Relaxed surfaces of YGa2Pd3 (P6/mmm)

Miller indices refer to the conventional cell with roughly a = 5.5 Å, c = 3.9 Å. A slab's termination, or an adsorbate's site, needn't be the most stable one. Unless it was free, the lattice is the bulk crystal's, which may come from another functional.

A (11-21) slab (20 Ga, 30 Pd and 10 Y atoms), relaxed in r2SCAN with the first 14 atoms held:
60
Lattice="6.8022 0 0 -0.1044 13.604 0 0 0 26.6363" pbc="T T F"
Pd 4.578 2.207 12.185
Pd 4.526 9.009 12.185
Pd 2.328 1.065 13.318
Ga 0.052 2.198 13.318
Y 2.302 4.466 13.318
Pd 5.703 4.466 13.318
Ga 4.552 6.733 13.318
Pd 2.276 7.867 13.318
Ga 0 9 13.318
Y 2.25 11.268 13.318
Pd 5.651 11.268 13.318
Ga 4.5 13.535 13.318
Pd 0.026 6.724 14.452
Pd -0.026 13.526 14.452
Pd -0.079 13.553 8.174
Ga 0.223 4.422 8.513
Ga 2.437 6.604 8.532
Ga 0.017 11.053 8.506
Ga 2.398 13.489 8.5
Pd 1.339 2.146 8.867
Pd 4.86 5.579 8.943
Pd 1.195 8.734 8.934
Pd 4.559 12.201 8.875
Y 4.751 2.172 9.084
Y 4.348 9.094 9.108
Pd 2.135 11.309 9.912
Pd 2.283 4.557 9.959
Pd 3.381 0.037 10.937
Y 0.071 6.674 10.866
Pd 6.629 10.181 10.916
Y 0.094 13.429 10.908
Pd 6.769 3.409 10.976
Pd 3.379 6.867 10.955
Ga 2.271 2.303 11.123
Ga 4.498 4.56 11.142
Ga 2.124 9.1 11.185
Ga 4.389 11.368 11.173
Ga 0.106 4.371 15.495
Ga 2.334 6.628 15.513
Ga 0.111 11.168 15.463
Ga 2.376 13.435 15.452
Pd 1.225 2.064 15.682
Pd 4.637 5.522 15.661
Pd 1.224 8.894 15.7
Y 4.406 9.107 15.729
Pd 4.673 12.354 15.721
Y 4.534 2.257 15.77
Pd 2.321 4.375 16.678
Pd 2.365 11.226 16.725
Y 0.152 13.441 17.528
Y 6.655 6.759 17.553
Pd 3.409 0.197 17.702
Pd 6.546 3.352 17.693
Pd 3.265 6.785 17.77
Pd -0.059 10.334 17.762
Ga 2.167 2.327 18.105
Ga 4.381 4.51 18.123
Ga 2.102 9.046 18.137
Ga 4.483 11.482 18.13
Pd 4.579 8.983 18.462

A (11-21) slab (10 Ga, 15 Pd and 5 Y atoms), relaxed in r2SCAN with the first 12 atoms held:
30
Lattice="6.8022 0 0 0.0522 6.802 0 0 0 25.5027" pbc="T T F"
Pd 2.328 2.31 11.051
Y 0.052 0.052 12.185
Pd 3.453 0.052 12.185
Ga 4.604 2.319 12.185
Pd 0.078 3.453 12.185
Ga 2.354 4.586 12.185
Pd 4.63 4.595 13.318
Ga 4.604 0.069 14.452
Y 2.354 2.336 14.452
Pd 5.755 2.336 14.452
Ga 0.104 4.604 14.452
Pd 2.38 5.737 14.452
Ga 4.745 0.272 7.368
Ga 0.308 4.743 7.368
Pd 5.87 2.612 7.798
Pd 2.657 5.85 7.798
Y 2.179 2.162 7.974
Pd 0.02 0.02 8.762
Y 4.69 4.654 9.692
Pd 4.461 1.134 9.788
Pd 1.168 4.452 9.788
Ga 6.735 2.225 10.052
Ga 2.276 6.718 10.052
Pd 0.151 0.15 15.52
Y 4.557 4.522 16.47
Pd 4.618 1.059 16.678
Pd 1.094 4.61 16.678
Ga 6.808 2.315 16.89
Ga 2.367 6.79 16.89
Pd 2.468 2.449 17.262

A (20-21) slab (24 Ga, 36 Pd and 12 Y atoms), relaxed in r2SCAN with the first 26 atoms held:
72
Lattice="9.6566 0 0 -3.1698 10.6015 0 0 0 27.5964" pbc="T T F"
Y 6.487 1.94 11.749
Y 4.902 7.24 11.749
Ga 1.658 0.496 12.432
Ga 0.074 5.797 12.432
Pd 3.28 2.424 12.773
Pd 2.488 5.075 12.773
Pd 7.316 5.075 12.773
Pd 1.695 7.725 12.773
Pd 0.903 10.376 12.773
Pd 5.731 10.376 12.773
Ga 4.902 4.353 13.115
Ga 3.317 9.654 13.115
Y 0.074 2.909 13.798
Y -1.511 8.21 13.798
Ga 4.902 1.466 14.481
Ga 3.317 6.766 14.481
Pd 2.488 0.744 14.823
Pd 7.316 0.744 14.823
Pd 6.523 3.394 14.823
Pd 0.903 6.045 14.823
Pd 5.731 6.045 14.823
Pd 4.939 8.695 14.823
Ga 0.074 0.022 15.164
Ga -1.511 5.323 15.164
Y 3.317 3.879 15.848
Y 1.732 9.18 15.848
Y 0.111 0.026 8.195
Ga 1.779 9.255 8.202
Ga 3.262 3.841 8.301
Pd 1.06 2.795 8.688
Pd -0.649 8.861 8.709
Pd 6.545 0.564 8.831
Ga 8.102 2.589 8.825
Ga 6.596 7.591 8.838
Pd 4.173 8.447 8.789
Pd 5.597 3.026 8.884
Pd 4.703 5.864 8.881
Y 3.453 1.02 9.721
Y 1.826 6.353 9.827
Ga 6.584 4.871 10.244
Ga 4.797 10.087 10.52
Pd -0.714 4.096 10.71
Pd -1.516 6.785 10.7
Pd 2.399 9.346 10.688
Pd -2.435 9.366 10.735
Pd -0.07 1.436 10.75
Pd 4.055 4.12 10.777
Ga 1.645 3.343 11.055
Ga 0.005 8.712 11.099
Ga 8.214 2.407 16.497
Ga 6.574 7.776 16.542
Pd 4.163 7 16.819
Pd -1.368 9.683 16.846
Pd 0.997 1.754 16.861
Pd 5.819 1.773 16.908
Pd 0.078 4.334 16.897
Pd -0.723 7.023 16.886
Ga 3.421 1.033 17.076
Ga 1.635 6.248 17.353
Y 6.392 4.766 17.77
Y 4.766 10.099 17.875
Pd 3.516 5.255 18.715
Pd 2.621 8.093 18.712
Pd 4.046 2.672 18.807
Ga 1.623 3.528 18.758
Ga 0.117 8.53 18.772
Pd 1.674 10.555 18.765
Pd 8.868 2.258 18.887
Pd 7.159 8.325 18.908
Ga 4.957 7.278 19.296
Y 1.621 0.492 19.401
Ga 6.44 1.865 19.395

A (21-31) slab (14 Ga, 21 Pd and 7 Y atoms), relaxed in r2SCAN with the first 16 atoms held:
42
Lattice="6.8022 0 0 2.3544 9.3652 0 0 0 26.5527" pbc="T T F"
Pd 3.453 1.697 11.492
Y 6.854 1.697 11.492
Pd 4.63 6.38 11.492
Ga 4.657 8.862 12.041
Pd 2.38 7.762 12.316
Ga 6.907 6.662 12.59
Y 2.354 4.462 13.139
Pd 5.755 4.462 13.139
Pd 6.933 9.145 13.139
Ga 4.604 2.263 13.688
Pd 2.328 1.163 13.962
Ga 0.052 0.063 14.237
Pd 6.88 2.545 14.786
Y 4.657 7.228 14.786
Pd 8.058 7.228 14.786
Ga 6.907 5.028 15.335
Ga 2.251 7.738 7.854
Pd 7.717 5.763 8.314
Ga 6.977 3.313 8.522
Pd 6.79 0.772 8.607
Y 4.791 5.543 8.591
Ga 2.397 1.269 9.11
Pd 4.715 2.346 9.116
Pd 3.945 8.248 9.662
Pd 2.339 3.693 9.868
Y 6.902 8.502 9.901
Ga 2.293 6.203 10.367
Pd 6.85 4.894 10.702
Ga 4.562 3.878 11.055
Pd 4.62 3.97 15.574
Ga 2.337 2.909 15.909
Y 4.374 0.463 16.087
Pd 2.445 5.408 16.491
Pd 1.061 0.784 16.657
Pd 6.784 6.591 17.2
Ga 2.137 7.915 17.231
Y 6.656 3.151 17.739
Pd 4.566 7.95 17.691
Ga 4.583 5.456 17.783
Pd 3.762 3 17.983
Pd 5.461 0.589 18.459
Ga 2.876 0.801 18.616

A (21-32) slab (16 Ga, 24 Pd and 8 Y atoms), relaxed in r2SCAN with the first 18 atoms held:
48
Lattice="6.8022 0 0 2.1978 11.5442 0 0 0 25.7645" pbc="T T F"
Y 2.146 10.259 10.99
Pd 5.547 10.259 10.99
Ga 2.198 0.938 11.435
Pd 6.724 2.05 11.658
Pd 4.422 7.822 11.658
Ga 4.448 3.161 11.88
Pd 3.297 5.384 12.326
Y 6.698 5.384 12.326
Ga 2.146 7.608 12.771
Pd 2.172 2.947 12.994
Pd 6.672 8.719 12.994
Ga 4.396 9.831 13.216
Pd 1.047 0.51 13.662
Y 4.448 0.51 13.662
Ga 6.698 2.733 14.107
Pd 4.422 3.844 14.329
Pd 2.12 9.617 14.329
Ga 2.146 4.956 14.552
Ga 1.947 6.372 7.707
Pd 4.145 5.365 7.898
Pd 2.269 10.598 8.209
Pd 7.535 8.469 8.384
Y 4.379 8.444 8.591
Ga 6.593 10.8 8.607
Ga 6.697 1.411 9.039
Pd 2.187 0.377 9.057
Pd 6.741 5.894 9.091
Y 2.139 3.634 9.641
Pd 5.609 3.567 9.645
Ga 4.496 5.758 10.22
Pd 2.203 6.942 10.263
Pd 4.525 1.104 10.357
Ga 6.703 7.976 10.609
Y 4.507 6.98 14.968
Pd 7.739 7.182 15.014
Ga 6.54 9.374 15.352
Pd 6.663 4.724 15.655
Pd 4.259 10.514 15.797
Ga 6.748 0.214 16.057
Y 2.419 2.219 16.097
Pd 5.372 2.249 16.249
Pd 6.66 11.309 16.842
Pd 2.287 5.653 16.901
Ga 4.491 4.498 17.035
Y 2.199 8.832 17.186
Ga 6.824 6.592 17.387
Ga 5.381 9.288 17.73
Pd 4.443 6.984 17.829
